Relaxed point defects in In2Se5 (C2/m)

Each is one defect in a periodic cell, named by the atoms that it adds and removes. Nearby atoms may have rearranged, and its site needn't be the most stable one. Unless it was free, the lattice is the bulk crystal's, which may come from another functional.

Cu in place of one In atom (CuIn15Se40, charge -1, atomic moments summing to 0.8 μB), loosely relaxed in r2SCAN+rVV10:
56
Lattice="5.1401 -7.8691 -7.621 -5.1401 -7.8691 7.621 -12.6836 0 -0.0547" pbc="T T T"
Se -2.991 -7.766 -6.905
Se 0.774 -7.914 -4.747
In -8.06 -5.877 -4.68
In -8.103 -9.684 -4.63
In -1.936 -7.935 -4.612
Se -5.441 -5.927 -4.623
Se -5.474 -9.518 -4.471
In -5.707 -3.918 -3.067
Se -8.436 -11.719 -2.984
In -5.733 -11.636 -3.017
In 0.586 -9.888 -3.017
Se -8.601 -7.749 -2.979
In 0.595 -5.99 -3.001
Se -8.412 -3.838 -3.003
Se -2.106 -9.922 -2.925
Se -2.105 -5.933 -2.904
Cu -6.079 -7.712 -2.813
Se -4.614 -7.974 -0.955
Se -10.923 -13.641 -0.789
Se -10.937 -9.711 -0.828
Se -10.926 -5.748 -0.821
Se -4.589 -3.752 -0.793
Se -10.924 -1.833 -0.783
Se -4.62 -11.746 -0.731
Se -6.234 -6.438 -0.243
Se -12.664 -4.19 -0.074
Se -6.404 -14.068 0.008
Se 0.013 -12.09 -0.02
Se -6.321 -10.16 -0.019
Se 0.014 -8.144 -0.036
Se -6.358 -2.27 -0.03
Se -0.007 -0.272 -0.005
Se -1.709 -13.649 0.738
Se -8.116 -11.694 0.744
Se -1.723 -9.7 0.712
Se -8.059 -7.79 0.651
Se -1.716 -5.777 0.712
Se -8.073 -3.832 0.681
Se -1.71 -1.842 0.763
Se -4.257 -11.848 2.918
In -13.236 -9.775 2.907
Se -10.556 -9.727 2.885
In -6.902 -7.939 2.917
Se -4.226 -7.907 2.902
In -13.242 -5.799 2.913
Se -10.558 -5.77 2.904
In -6.935 -3.996 2.926
Se -4.243 -3.987 2.899
In -6.947 -11.879 2.972
In -4.521 -9.899 4.639
Se -13.558 -7.779 4.607
In -10.865 -7.776 4.605
Se -7.207 -5.957 4.641
In -4.52 -5.959 4.636
Se -7.213 -9.857 4.66
Se -9.76 -7.707 6.878

Cu in place of one In atom (CuIn15Se40, charge -4), loosely relaxed in r2SCAN+rVV10:
56
Lattice="5.1401 -7.8691 -7.621 -5.1401 -7.8691 7.621 -12.6836 0 -0.0547" pbc="T T T"
Se 5.1 -7.863 -7.616
Se -2.894 -7.879 -6.862
Se -5.513 -9.813 -4.708
Se -5.48 -6.108 -4.667
In -8.164 -9.891 -4.618
In -8.121 -6.143 -4.618
In -1.905 -7.782 -4.53
Se 0.782 -7.772 -4.494
Se -8.403 -12.161 -3.326
In -5.798 -11.847 -3.152
Cu -5.762 -7.987 -3.125
In -5.737 -4.187 -3.004
Se -8.436 -4.052 -2.961
Se -8.565 -8.002 -2.897
Se -2.198 -5.739 -2.917
In 0.487 -5.744 -2.853
Se -2.185 -9.713 -2.773
In 0.539 -9.553 -2.562
Se -4.894 -7.925 -0.965
Se -10.5 -10.43 -0.926
Se -10.842 -14.039 -0.839
Se -4.715 -11.785 -0.831
Se -10.998 -1.94 -0.771
Se -4.712 -3.955 -0.703
Se -11.137 -5.708 -0.635
Se -12.293 -11.892 -0.143
Se -6.367 -9.825 -0.082
Se -6.372 -13.814 -0.011
Se -12.495 -7.839 0.044
Se -6.352 -6.057 -0.029
Se -6.398 -2.046 0.02
Se -0.489 -3.85 0.101
Se -1.393 -9.948 0.642
Se -8.106 -11.99 0.734
Se -8.106 -7.905 0.684
Se -1.684 -13.78 0.795
Se -2.202 -5.405 0.782
Se -1.872 -1.72 0.832
Se -8.076 -3.787 0.854
In -13.093 -6.237 2.34
In -6.926 -11.688 2.924
In -13.128 -10.063 2.898
Se -4.202 -7.776 2.876
In -6.877 -7.735 2.891
Se -10.389 -6.011 2.867
Se -4.242 -11.733 2.96
Se -10.455 -10.005 2.974
In -6.912 -3.773 3.099
Se -4.291 -3.644 3.126
Se -13.527 -7.935 4.382
Se -7.207 -9.713 4.619
In -10.86 -7.95 4.574
In -4.432 -5.759 4.617
In -4.508 -9.711 4.654
Se -7.157 -5.855 4.695
Se -9.759 -7.865 6.832

Nb in place of one Se atom (In16NbSe39, charge -1), relaxed in r2SCAN+rVV10:
56
Lattice="5.1401 -7.8691 -7.621 -5.1401 -7.8691 7.621 -12.6836 0 -0.0547" pbc="T T T"
Se -2.799 -8.242 -7.049
Se -5.54 -7.072 -6.762
In -8.034 -9.515 -4.87
Se -5.35 -9.57 -4.669
In -1.794 -8.182 -4.7
Se 0.886 -8.147 -4.633
In -8.164 -5.542 -4.508
Se -5.525 -5.336 -4.34
Se -8.458 -11.499 -3.16
In -5.779 -11.511 -3.016
Se -8.441 -7.67 -3.017
In -5.762 -7.547 -2.975
Se -2.215 -6.186 -3.048
In 0.482 -6.156 -2.951
In 0.607 -10.155 -2.887
Se -2.092 -10.08 -2.913
Se -8.636 -3.562 -2.879
In -5.944 -3.384 -2.566
Se -11.149 -1.66 -1.206
Se -10.907 -5.587 -0.925
Se -4.625 -11.921 -0.801
Se -10.884 -9.739 -0.772
Se -4.623 -8.095 -0.784
Se -4.375 -4.22 -0.713
Se -0.215 -12.565 -0.359
Nb 0.117 -15.227 -0.319
Se -6.35 -13.505 -0.187
Se -6.465 -9.522 -0.153
Se 0.055 -3.889 -0.197
Se -12.606 -8.137 -0.125
Se -6.055 -1.736 -0.074
Se -6.218 -5.633 -0.036
Se -8.197 -12.114 0.517
Se -1.511 -1.508 0.521
Se -8.168 -7.973 0.587
Se -1.656 -5.657 0.592
Se -1.699 -9.558 0.72
Se -7.879 -4.057 0.806
Se -1.816 -13.761 0.882
Se -4.403 -8.064 2.626
Se -4.43 -12.157 2.765
In -7.138 -12.091 2.827
In -13.252 -5.638 2.779
In -7.049 -8.035 2.861
Se -10.579 -5.617 2.86
In -13.343 -9.55 2.953
Se -10.68 -9.585 3.044
In -6.865 -4.293 3.139
Se -4.195 -4.299 3.098
In -4.685 -10.08 4.289
Se -7.39 -10.096 4.477
Se -13.648 -7.51 4.6
In -10.922 -7.484 4.626
In -4.295 -6.415 4.748
Se -7.383 -6.291 4.718
Se -9.592 -7.984 6.743

Nb in place of one Se atom (In16NbSe39, charge +1), loosely relaxed in r2SCAN+rVV10:
56
Lattice="5.1401 -7.8691 -7.621 -5.1401 -7.8691 7.621 -12.6836 0 -0.0547" pbc="T T T"
Se -2.87 -7.698 -6.925
In -7.925 -9.967 -4.845
Se 0.944 -7.708 -4.665
In -8.085 -6.019 -4.684
Se -5.408 -5.97 -4.713
Se -5.29 -9.993 -4.573
In -1.754 -7.781 -4.649
Se -8.402 -8.026 -3.072
Se -8.471 -11.805 -3.039
Se -2.039 -9.768 -2.962
In 0.649 -9.755 -3.032
In -5.719 -7.948 -2.987
Se -2.111 -5.801 -2.955
Se -8.473 -4.089 -2.954
In -5.76 -4.017 -2.99
In -5.775 -11.952 -2.857
In 0.571 -5.804 -2.896
Se -11.043 -13.761 -0.883
Se -10.956 -9.721 -0.772
Se -4.576 -3.796 -0.755
Se -4.505 -11.682 -0.686
Se -4.579 -7.85 -0.744
Se -11.028 -5.863 -0.642
Se -10.712 -1.572 -0.203
Se -6.18 -9.897 -0.104
Se -6.218 -2.046 -0.084
Se -6.369 -13.833 0.019
Se -0.038 -11.988 -0.015
Se -0.026 -8.252 0.028
Se -6.409 -5.952 -0.043
Se -0.077 -4.321 0.102
Se -8.079 -7.743 0.491
Se -1.542 -13.85 0.626
Se -7.996 -11.802 0.62
Se -8.033 -3.97 0.638
Se -1.746 -9.916 0.723
Se -1.684 -1.57 0.691
Se -1.808 -5.795 0.796
Se -4.307 -7.852 2.787
In -7.008 -7.814 2.772
In -6.923 -11.725 2.912
Se -10.72 -9.919 2.883
In -6.925 -3.829 2.903
Se -4.21 -3.839 2.879
In -13.384 -9.963 2.999
In -13.321 -6.024 3.001
Se -10.647 -5.993 2.972
Se -4.245 -11.526 3.256
In -4.602 -5.884 4.448
Se -7.562 -9.732 4.452
In -10.947 -8 4.648
Se -7.273 -5.866 4.555
Se -13.672 -7.977 4.697
In -4.868 -9.503 4.866
Se -9.762 -7.886 6.881
Nb -4.999 -8.043 7.293

Nb in place of one Se atom (In16NbSe39, atomic moments summing to 0.8 μB), relaxed in r2SCAN+rVV10:
56
Lattice="5.1401 -7.8691 -7.621 -5.1401 -7.8691 7.621 -12.6836 0 -0.0547" pbc="T T T"
Nb -7.732 -7.669 -7.389
Se -2.951 -7.931 -6.874
In -7.74 -6.172 -5.028
Se -5.424 -9.791 -4.674
Se 0.985 -7.898 -4.709
In -1.73 -7.811 -4.658
In -8.107 -9.718 -4.557
Se -5.026 -5.909 -4.518
Se -8.401 -4.2 -3.305
In -5.776 -11.781 -3.008
Se -2.062 -9.832 -2.997
In 0.621 -9.834 -2.983
In 0.764 -5.88 -3.032
In -5.747 -3.932 -2.988
Se -8.461 -11.785 -2.934
In -5.67 -7.825 -2.887
Se -1.906 -5.897 -2.885
Se -8.338 -7.8 -2.836
Se -4.587 -11.89 -0.777
Se -10.903 -5.944 -0.757
Se -11.044 -13.983 -0.712
Se -10.965 -10.008 -0.744
Se -4.673 -4.033 -0.688
Se -11.151 -1.852 -0.711
Se -4.563 -7.999 -0.625
Se -12.663 -7.507 -0.051
Se -6.304 -13.464 -0.03
Se -0.037 -11.502 -0.018
Se -6.312 -9.586 0.012
Se -6.399 -5.63 -0.008
Se -12.68 -3.713 -0.033
Se -6.439 -1.7 -0.021
Se -2.097 -14.197 0.252
Se -8.051 -11.943 0.714
Se -1.732 -9.856 0.674
Se -8.118 -8.063 0.677
Se -1.721 -5.965 0.732
Se -8.192 -4.099 0.664
Se -1.681 -2.053 0.81
In -6.919 -3.877 2.842
Se -4.204 -11.751 2.91
In -13.284 -9.882 2.892
Se -10.601 -9.844 2.908
In -6.98 -7.864 2.915
Se -4.287 -7.829 2.935
Se -10.661 -5.91 2.909
In -6.913 -11.818 2.979
In -13.348 -5.892 2.998
Se -4.227 -3.985 2.971
Se -7.342 -5.852 4.531
In -4.595 -9.797 4.607
Se -13.643 -7.941 4.641
In -10.952 -7.864 4.619
Se -7.272 -9.837 4.665
In -4.673 -5.908 4.73
Se -9.791 -8.103 6.856

Nb in place of one Se atom (In16NbSe39, charge -2, atomic moments summing to 0.8 μB), loosely relaxed in r2SCAN+rVV10:
56
Lattice="5.1401 -7.8691 -7.621 -5.1401 -7.8691 7.621 -12.6836 0 -0.0547" pbc="T T T"
Nb 4.615 -7.791 -7.244
Se -2.865 -7.905 -6.851
In -7.791 -9.411 -5.021
In -7.77 -6.172 -5.039
Se -4.992 -9.777 -4.57
In -1.641 -7.874 -4.618
Se 1.068 -7.937 -4.634
Se -4.991 -5.87 -4.531
Se -8.421 -11.513 -3.291
Se -8.406 -4.158 -3.241
In -5.789 -11.676 -3.053
In 0.81 -5.876 -2.993
In -5.76 -3.956 -2.975
In 0.747 -9.885 -2.918
Se -1.927 -9.835 -2.885
In -5.61 -7.815 -2.906
Se -1.869 -5.892 -2.933
Se -8.22 -7.828 -2.825
Se -4.62 -11.856 -0.81
Se -10.934 -10.196 -0.654
Se -10.835 -6.033 -0.745
Se -4.682 -4.07 -0.668
Se -11.286 -14.111 -0.594
Se -4.582 -7.974 -0.586
Se -11.301 -1.809 -0.636
Se -6.298 -13.524 -0.077
Se -12.593 -7.574 -0.056
Se -0.085 -11.643 0.038
Se -6.312 -9.608 -0.007
Se -6.436 -5.652 0.032
Se -0.182 -3.652 0.005
Se -6.365 -1.712 -0.029
Se -2.06 -2.177 0.282
Se -2.25 -13.969 0.497
Se -8.073 -11.992 0.642
Se -8.145 -8.05 0.638
Se -1.714 -9.853 0.711
Se -1.717 -6.102 0.682
Se -8.163 -4.05 0.733
In -6.86 -11.849 2.865
Se -4.158 -11.758 2.926
In -13.311 -9.861 2.939
In -6.972 -7.847 2.856
Se -10.649 -5.88 2.927
In -13.332 -5.81 2.929
In -6.93 -3.883 2.947
Se -10.625 -9.821 2.967
Se -4.279 -7.857 2.964
Se -4.234 -4.036 2.989
Se -7.314 -9.877 4.511
Se -13.661 -7.842 4.631
In -10.974 -7.816 4.65
Se -7.36 -5.913 4.572
In -4.637 -9.826 4.651
In -4.675 -5.942 4.76
Se -9.743 -8.034 6.863

Nb in place of one Se atom (In16NbSe39, charge +3, atomic moments summing to 1.6 μB), loosely relaxed in r2SCAN+rVV10:
56
Lattice="5.1401 -7.8691 -7.621 -5.1401 -7.8691 7.621 -12.6836 0 -0.0547" pbc="T T T"
Se -2.843 -7.812 -7.018
Se -5.313 -9.686 -4.844
In -1.556 -7.906 -4.797
Se -5.479 -5.832 -4.773
In -8.037 -9.129 -4.715
Se 1.093 -7.825 -4.721
In -8.182 -6.312 -4.526
In -5.655 -11.69 -3.207
In -4.842 -7.738 -3.188
In 0.759 -9.864 -3.076
Se -2.117 -5.995 -3.053
Se -8.298 -11.326 -3.047
Se -1.955 -9.793 -3.015
In 0.62 -5.864 -2.988
Se -8.538 -4.117 -3.015
In -5.887 -3.906 -3.037
Se -4.533 -11.766 -0.901
Se -11.014 -13.899 -0.823
Se -11.014 -9.849 -0.771
Se -10.981 -5.937 -0.762
Se -4.637 -3.954 -0.791
Se -11.049 -1.906 -0.817
Nb -8.506 -10.019 -0.697
Se -4.472 -7.966 -0.688
Se -6.178 -1.729 -0.157
Se 0.024 -15.555 -0.09
Se -6.499 -13.779 -0.058
Se -5.811 -9.881 -0.123
Se -6.435 -5.477 -0.065
Se -0.063 -7.399 0.051
Se -0.07 -3.537 0.057
Se -0.374 -11.854 0.167
Se -8.3 -7.841 0.57
Se -8.297 -12.11 0.729
Se -1.876 -10.038 0.745
Se -1.773 -5.849 0.749
Se -8.113 -3.906 0.655
Se -1.772 -13.756 0.775
Se -1.774 -2.029 0.823
In -6.916 -7.879 2.725
Se -10.709 -5.837 2.797
In -6.98 -11.801 2.947
Se -4.32 -11.804 2.891
In -13.416 -9.893 2.939
Se -10.717 -9.844 2.859
Se -4.247 -7.865 2.868
Se -4.21 -3.984 2.863
In -6.909 -3.899 2.904
In -13.382 -5.824 3.012
Se -7.341 -9.782 4.542
In -10.937 -7.826 4.503
Se -7.324 -5.945 4.498
In -4.657 -9.804 4.579
In -4.637 -5.91 4.605
Se -13.633 -7.855 4.654
Se -9.698 -7.94 6.745

Nb in place of one Se atom (In16NbSe39, charge +2, atomic moments summing to 0.9 μB), loosely relaxed in r2SCAN+rVV10:
56
Lattice="5.1401 -7.8691 -7.621 -5.1401 -7.8691 7.621 -12.6836 0 -0.0547" pbc="T T T"
In -1.764 -7.93 -5.119
Se 0.967 -7.895 -4.904
Se -5.373 -9.788 -4.624
In -8.04 -9.736 -4.648
In -8.041 -5.94 -4.635
Se -5.378 -5.9 -4.606
Se -2.11 -6.072 -3.175
In 0.553 -9.776 -3.113
Se -2.105 -9.725 -3.108
In 0.553 -6 -3.135
Se -8.435 -11.747 -2.983
In -5.712 -11.757 -2.895
In -5.703 -7.853 -2.888
Se -8.416 -7.847 -2.893
Se -8.436 -3.955 -2.945
In -5.71 -3.928 -2.876
Se -10.979 -9.69 -0.865
Se -10.974 -6.037 -0.892
Se -10.467 -13.96 -0.739
Se -10.479 -1.783 -0.728
Se -4.637 -11.662 -0.647
Se -4.67 -7.878 -0.558
Se -4.625 -4.099 -0.631
Se -12.433 -7.843 -0.199
Se -12.317 -15.695 -0.024
Se -0.071 -11.731 0.038
Se -6.22 -5.933 0.036
Se -6.325 -9.855 0.064
Se -0.103 -3.933 0.057
Se -7.066 -13.751 0.25
Se -7.127 -2.04 0.363
Se -1.739 -10.141 0.632
Se -1.736 -5.595 0.597
Se -1.475 -13.86 0.682
Se -1.503 -1.868 0.681
Se -8.284 -11.676 0.912
Se -8.118 -7.896 0.88
Se -8.331 -4.055 0.975
In -13.221 -10.042 2.818
Se -10.551 -9.955 2.844
Se -10.551 -5.751 2.835
In -13.214 -5.64 2.773
Se -4.223 -11.749 3.001
In -6.858 -7.893 3.036
Se -4.176 -7.889 3.014
Se -4.247 -4.017 3.006
In -6.907 -11.725 3.079
In -6.929 -4.063 3.131
Se -13.647 -7.823 4.276
In -10.851 -7.846 4.3
Se -7.134 -9.821 4.84
In -4.412 -9.817 4.802
In -4.408 -5.96 4.792
Se -7.137 -5.992 4.862
Se -10.65 -7.893 6.813
Nb -13.497 -7.903 6.863

Ca in place of one In atom (CaIn15Se40, charge -1), relaxed in r2SCAN+rVV10:
56
Lattice="5.1401 -7.8691 -7.621 -5.1401 -7.8691 7.621 -12.6836 0 -0.0547" pbc="T T T"
Se -2.978 -7.663 -6.996
Se 0.737 -7.861 -4.812
In -8.131 -9.795 -4.676
Se -5.497 -9.752 -4.71
In -1.945 -7.865 -4.691
In -8.109 -5.98 -4.668
Se -5.477 -5.997 -4.671
In -5.724 -11.782 -3.112
In 0.565 -5.936 -3.056
In -5.737 -3.995 -3.074
Se -8.424 -11.815 -2.999
Se -2.133 -9.834 -2.987
In 0.562 -9.802 -3.047
Se -8.817 -7.866 -3.046
Se -2.139 -5.847 -2.999
Se -8.434 -3.933 -2.984
Ca -5.981 -7.929 -2.551
Se -4.526 -11.689 -0.86
Se -10.965 -5.794 -0.86
Se -10.993 -9.711 -0.827
Se -4.611 -3.75 -0.803
Se -10.926 -13.582 -0.724
Se -10.899 -1.814 -0.748
Se -4.298 -7.748 -0.363
Se -6.348 -14.017 -0.073
Se -6.125 -10.031 -0.061
Se -12.665 -4.215 -0.077
Se -6.388 -2.25 -0.052
Se -0.035 -12.072 0.024
Se -0.042 -8.17 -0.029
Se -6.149 -6.263 -0.028
Se -0.003 -0.292 0.002
Se -8.013 -11.574 0.595
Se -1.762 -9.722 0.74
Se -7.964 -7.797 0.713
Se -1.746 -5.733 0.699
Se -8.107 -3.794 0.666
Se -1.728 -1.863 0.721
Se -1.748 -13.641 0.762
Se -10.573 -5.92 2.842
In -6.938 -11.783 2.877
Se -4.245 -11.771 2.91
In -13.256 -9.873 2.92
Se -10.574 -9.838 2.861
In -13.264 -5.908 2.892
In -6.947 -3.953 2.913
Se -4.26 -3.937 2.914
In -6.881 -7.869 3.002
Se -4.206 -7.851 3.05
Se -13.557 -7.861 4.612
In -10.868 -7.885 4.582
In -4.544 -9.879 4.706
Se -7.241 -9.847 4.665
Se -7.241 -5.871 4.679
In -4.541 -5.87 4.714
Se -9.736 -7.718 6.836

Ca in place of one In atom (CaIn15Se40, charge +1), loosely relaxed in r2SCAN+rVV10:
56
Lattice="5.1401 -7.8691 -7.621 -5.1401 -7.8691 7.621 -12.6836 0 -0.0547" pbc="T T T"
Se 4.942 -7.911 -7.464
Se -3.115 -7.697 -7.013
Se 0.685 -7.831 -4.849
In -8.13 -9.863 -4.653
In -2.015 -7.827 -4.723
Se -5.506 -9.758 -4.554
In -8.072 -6.11 -4.503
Se -5.461 -6.138 -4.457
In -5.784 -11.991 -3.311
Se -8.466 -12.044 -3.224
In 0.518 -5.896 -3.123
Se -2.178 -5.739 -3.121
Se -2.214 -9.749 -2.956
In 0.487 -9.685 -3.014
In -5.723 -4.034 -3.01
Se -8.82 -8.017 -2.938
Se -8.431 -4.043 -2.906
Ca -5.959 -7.991 -2.187
Se -4.473 -12.099 -1.074
Se -11.035 -5.904 -0.897
Se -4.597 -3.493 -0.772
Se -11.173 -9.687 -0.708
Se -10.897 -2.155 -0.656
Se -10.853 -13.43 -0.643
Se -12.403 -4 -0.297
Se -6.455 -14.115 -0.166
Se -5.757 -10.318 -0.177
Se -3.887 -7.2 -0.052
Se -6.502 -2.108 -0.057
Se -12.646 -11.971 0.01
Se -0.286 -8.194 0.053
Se -6.001 -5.782 0.093
Se -7.841 -11.286 0.445
Se -2.174 -5.691 0.484
Se -7.569 -7.696 0.572
Se -8.094 -3.858 0.693
Se -1.747 -1.758 0.735
Se -1.641 -13.823 0.819
Se -1.915 -9.817 0.818
In -13.414 -6.172 2.623
Se -10.654 -6.082 2.608
In -6.893 -11.679 2.803
Se -10.593 -9.994 2.795
Se -4.198 -11.703 2.934
In -13.284 -10.053 2.936
In -6.73 -7.802 2.947
In -6.971 -3.885 2.979
Se -4.283 -3.83 2.999
Se -4.075 -7.782 3.223
In -10.876 -7.967 4.416
Se -13.556 -7.974 4.532
Se -7.229 -9.765 4.602
Se -7.223 -5.878 4.671
In -4.549 -9.824 4.772
In -4.512 -5.751 4.804
Se -9.892 -7.823 6.775

Ca in place of one In atom (CaIn15Se40, atomic moments summing to 0.7 μB), relaxed in r2SCAN+rVV10:
56
Lattice="5.1401 -7.8691 -7.621 -5.1401 -7.8691 7.621 -12.6836 0 -0.0547" pbc="T T T"
Se -2.987 -7.683 -7
Se 0.736 -7.86 -4.805
In -8.135 -9.81 -4.684
Se -5.495 -9.76 -4.713
In -1.944 -7.868 -4.7
In -8.102 -5.986 -4.674
Se -5.469 -6.025 -4.643
In -5.724 -11.793 -3.11
Se -8.812 -7.875 -3.056
In -5.737 -3.992 -3.081
Se -8.425 -11.821 -2.994
Se -2.157 -9.824 -2.977
In 0.547 -9.796 -3.039
Se -2.156 -5.864 -2.984
In 0.553 -5.947 -3.037
Se -8.435 -3.94 -2.999
Ca -5.988 -7.978 -2.547
Se -4.524 -11.722 -0.849
Se -10.999 -9.692 -0.823
Se -10.959 -5.787 -0.849
Se -4.59 -3.726 -0.81
Se -10.909 -1.788 -0.763
Se -10.933 -13.574 -0.721
Se -4.256 -7.672 -0.314
Se -6.349 -14.057 -0.076
Se -12.654 -4.192 -0.09
Se -6.392 -2.259 -0.061
Se -0.038 -12.072 0.015
Se -6.137 -10.096 -0.038
Se -0.033 -8.143 -0.015
Se -6.105 -6.221 -0.035
Se -12.689 -0.278 -0.042
Se -8.015 -11.534 0.593
Se -1.769 -9.697 0.721
Se -7.925 -7.746 0.675
Se -1.726 -5.705 0.706
Se -8.087 -3.83 0.652
Se -1.726 -1.855 0.707
Se -1.75 -13.634 0.753
Se -10.577 -9.845 2.848
In -6.954 -11.804 2.896
Se -4.266 -11.792 2.912
In -13.268 -9.868 2.913
In -13.245 -5.912 2.902
Se -10.556 -5.928 2.851
In -6.971 -3.945 2.932
Se -4.276 -3.924 2.915
In -6.886 -7.866 2.998
Se -4.21 -7.849 3.023
Se -13.557 -7.868 4.613
In -10.867 -7.903 4.58
In -4.553 -9.888 4.688
Se -7.25 -9.842 4.66
Se -7.24 -5.88 4.688
In -4.543 -5.859 4.701
Se -9.745 -7.731 6.846

Zn in place of one In atom (In15Se40Zn, charge -1), loosely relaxed in r2SCAN+rVV10:
56
Lattice="5.1401 -7.8691 -7.621 -5.1401 -7.8691 7.621 -12.6836 0 -0.0547" pbc="T T T"
Se -2.964 -8.025 -6.91
In -8.087 -9.769 -4.669
Se -5.435 -9.744 -4.671
Se 0.829 -7.868 -4.719
In -8.11 -5.955 -4.657
Se -5.458 -6.003 -4.695
In -1.876 -7.856 -4.629
Zn -5.834 -7.848 -3.069
Se -8.421 -11.789 -2.973
In -5.731 -11.715 -3.027
In 0.595 -9.812 -2.993
In 0.591 -5.902 -2.987
In -5.733 -4.007 -3.041
Se -8.426 -3.948 -2.972
Se -2.097 -9.852 -2.917
Se -8.443 -7.885 -2.941
Se -2.1 -5.892 -2.923
Se -4.722 -7.894 -0.95
Se -10.973 -13.865 -0.778
Se -4.602 -11.944 -0.769
Se -10.935 -9.972 -0.796
Se -10.958 -6.009 -0.782
Se -4.598 -4.062 -0.773
Se -10.929 -2.087 -0.79
Se -12.676 -11.51 -0.057
Se -6.347 -9.447 -0.075
Se -6.333 -5.623 -0.07
Se -12.662 -3.628 -0.052
Se -0.039 -15.439 0.006
Se -6.347 -13.451 -0.036
Se -0.021 -7.57 0.017
Se -6.364 -1.68 -0.017
Se -8.113 -11.966 0.723
Se -1.737 -9.934 0.735
Se -8.117 -7.973 0.702
Se -8.099 -4.056 0.716
Se -1.763 -13.898 0.773
Se -1.763 -6.036 0.755
Se -1.72 -2.073 0.756
Se -4.251 -11.808 2.913
Se -10.581 -9.857 2.909
In -13.264 -9.848 2.935
Se -4.264 -7.866 2.9
In -13.271 -5.872 2.944
Se -10.589 -5.894 2.91
In -6.941 -3.911 2.944
Se -4.249 -3.933 2.913
In -6.94 -11.794 2.954
In -6.957 -7.852 2.951
In -4.536 -9.818 4.627
Se -13.58 -7.878 4.645
In -10.89 -7.86 4.617
In -4.55 -5.889 4.629
Se -7.224 -9.837 4.679
Se -7.236 -5.894 4.675
Se -9.737 -8.024 6.863

Zn in place of one In atom (In15Se40Zn, charge +1), loosely relaxed in r2SCAN+rVV10:
56
Lattice="5.1401 -7.8691 -7.621 -5.1401 -7.8691 7.621 -12.6836 0 -0.0547" pbc="T T T"
Se 5.026 -7.765 -7.461
Se -3.063 -8.141 -6.859
Se 0.822 -7.91 -4.767
In -8.214 -5.72 -4.728
In -1.861 -7.946 -4.621
Se -5.583 -5.975 -4.473
In -8.04 -9.535 -4.338
Se -5.307 -9.467 -4.022
In -5.737 -3.714 -3.206
In 0.687 -9.915 -3.089
In -5.724 -11.883 -2.966
Se -8.381 -11.754 -2.963
Se -1.994 -10.032 -3.009
In 0.559 -6.027 -2.964
Se -8.418 -3.72 -3.026
Se -8.747 -7.539 -2.851
Se -2.14 -6.025 -2.878
Zn -6.466 -6.845 -2.307
Se -4.934 -8.644 -1.795
Se -4.429 -3.826 -0.991
Se -10.922 -13.689 -0.778
Se -10.927 -9.94 -0.844
Se -4.637 -12.111 -0.685
Se -11.036 -5.845 -0.745
Se -10.885 -2.153 -0.677
Se -12.476 -11.72 -0.182
Se -6.591 -9.878 -0.156
Se -5.914 -5.526 -0.198
Se -6.41 -1.639 -0.079
Se -6.419 -13.566 0.036
Se -0.232 -7.807 0.033
Se -12.511 -3.859 -0.037
Se -1.757 -9.826 0.618
Se -7.97 -8.057 0.602
Se -7.883 -4.386 0.551
Se -1.746 -13.892 0.678
Se -1.839 -6.075 0.679
Se -8.105 -11.912 0.854
Se -1.546 -1.848 1.017
Se -10.583 -9.658 2.72
In -13.3 -9.678 2.81
Se -10.567 -5.791 2.777
In -13.286 -5.733 2.811
In -6.859 -7.973 2.906
In -6.805 -4.05 2.859
Se -4.126 -4.069 2.866
Se -4.267 -11.865 3
Se -4.188 -7.999 2.958
In -6.938 -11.875 3.121
In -10.897 -7.752 4.51
Se -13.566 -7.73 4.549
Se -7.205 -5.999 4.594
In -4.504 -5.999 4.644
In -4.514 -9.901 4.743
Se -7.222 -9.851 4.751
Se -9.861 -7.921 6.838

Zn in place of one In atom (In15Se40Zn, atomic moments summing to 0.7 μB), relaxed in r2SCAN+rVV10:
56
Lattice="5.1401 -7.8691 -7.621 -5.1401 -7.8691 7.621 -12.6836 0 -0.0547" pbc="T T T"
Se -2.951 -8.008 -6.922
In -8.112 -9.76 -4.68
Se -5.449 -9.725 -4.671
Se 0.839 -7.89 -4.718
Se -5.45 -5.971 -4.668
In -8.114 -5.915 -4.664
In -1.865 -7.872 -4.639
Zn -5.898 -7.832 -3.116
Se -8.44 -11.781 -2.981
In -5.751 -11.712 -3.044
In 0.589 -9.828 -2.988
In 0.593 -5.919 -2.991
In -5.741 -3.952 -3.048
Se -8.43 -3.927 -2.971
Se -2.104 -9.864 -2.929
Se -8.446 -7.86 -2.949
Se -2.098 -5.912 -2.925
Se -4.719 -7.898 -0.969
Se -10.951 -13.9 -0.759
Se -4.605 -11.906 -0.779
Se -10.953 -9.963 -0.783
Se -10.962 -6.028 -0.774
Se -4.589 -4.069 -0.776
Se -10.954 -2.114 -0.752
Se -6.298 -9.427 -0.087
Se -6.317 -5.622 -0.076
Se -0.017 -15.45 0.023
Se -6.327 -13.44 -0.034
Se -12.685 -11.515 -0.029
Se -12.689 -7.589 -0.04
Se -0.025 -3.657 0.017
Se -6.345 -1.667 -0.03
Se -8.08 -11.93 0.695
Se -1.756 -9.966 0.733
Se -8.07 -7.963 0.688
Se -1.77 -6.058 0.739
Se -8.074 -4.081 0.709
Se -1.753 -13.897 0.762
Se -1.762 -2.108 0.76
Se -4.254 -11.815 2.928
In -13.274 -9.817 2.932
Se -10.581 -9.825 2.892
Se -4.244 -7.886 2.941
In -13.278 -5.856 2.927
Se -10.586 -5.872 2.895
Se -4.245 -3.956 2.929
In -6.944 -11.816 2.961
In -6.926 -7.87 2.974
In -6.934 -3.931 2.96
Se -13.577 -7.854 4.639
In -10.888 -7.832 4.607
Se -7.244 -9.858 4.677
In -4.548 -9.844 4.663
Se -7.245 -5.918 4.679
In -4.547 -5.897 4.661
Se -9.731 -8.001 6.853
